Relaxed surfaces of LiTi5Te10 (P-1)

Miller indices refer to the conventional cell with roughly a = 6.6 Å, b = 8.0 Å, c = 9.6 Å, alpha = 110.7°, beta = 110.0°, gamma = 90.1°. A slab's termination, or an adsorbate's site, needn't be the most stable one. Unless it was free, the lattice is the bulk crystal's, which may come from another functional.

A (01-1) slab with N added as an adsorbate (2 Li, 1 N, 20 Te and 10 Ti atoms), relaxed in RPBE with the first 21 atoms held:
33
Lattice="10.1748 0 0 -4.3807 12.5956 0 0 0 22.3189" pbc="T T F"
Li 10.163 -0.001 6.719
Te 5.801 0.869 8.185
Te -0.744 2.159 8.173
Te 2.909 3.385 8.194
Te 6.528 4.637 8.202
Te 0.023 5.893 8.195
Te 3.624 7.139 8.2
Te 7.25 8.378 8.19
Te 0.701 9.664 8.173
Te 4.288 10.89 8.181
Te -2.158 12.164 8.173
Ti 10.168 0.004 9.919
Ti 3.613 1.275 9.902
Ti 7.262 2.53 9.909
Ti 0.736 3.785 9.917
Ti 4.356 5.056 9.9
Ti -2.132 6.284 9.904
Ti 1.446 7.623 9.911
Ti 5.072 8.828 9.909
Ti -1.477 10.033 9.908
Ti 2.1 11.372 9.915
N 0.513 12.444 10.173
Te 8.012 0.415 11.626
Te 1.408 1.703 11.63
Te 8.715 4.187 11.626
Te 2.134 5.488 11.643
Te 5.862 6.763 11.628
Te -0.736 7.925 11.647
Te 2.908 9.228 11.644
Te 6.466 10.505 11.62
Te 5.095 2.915 11.665
Te -0.239 11.465 11.972
Li 4.367 5.072 13.108

A (01-1) slab (2 Li, 20 Te and 10 Ti atoms), relaxed in RPBE with the first 21 atoms held:
32
Lattice="10.1748 0 0 -4.3807 12.5956 0 0 0 22.3189" pbc="T T F"
Li 10.163 -0.001 6.719
Te 5.801 0.869 8.185
Te -0.744 2.159 8.173
Te 2.909 3.385 8.194
Te 6.528 4.637 8.202
Te 0.023 5.893 8.195
Te 3.624 7.139 8.2
Te 7.25 8.378 8.19
Te 0.701 9.664 8.173
Te 4.288 10.89 8.181
Te -2.158 12.164 8.173
Ti 10.168 0.004 9.919
Ti 3.613 1.275 9.902
Ti 7.262 2.53 9.909
Ti 0.736 3.785 9.917
Ti 4.356 5.056 9.9
Ti -2.132 6.284 9.904
Ti 1.446 7.623 9.911
Ti 5.072 8.828 9.909
Ti -1.477 10.033 9.908
Ti 2.1 11.372 9.915
Te 7.994 0.422 11.617
Te 1.44 1.677 11.625
Te 5.092 2.903 11.647
Te -1.45 4.19 11.635
Te 2.128 5.496 11.645
Te 5.856 6.766 11.637
Te -0.73 7.99 11.645
Te 2.893 9.28 11.628
Te -3.656 10.516 11.619
Te -0.055 11.761 11.625
Li 4.36 5.064 13.104
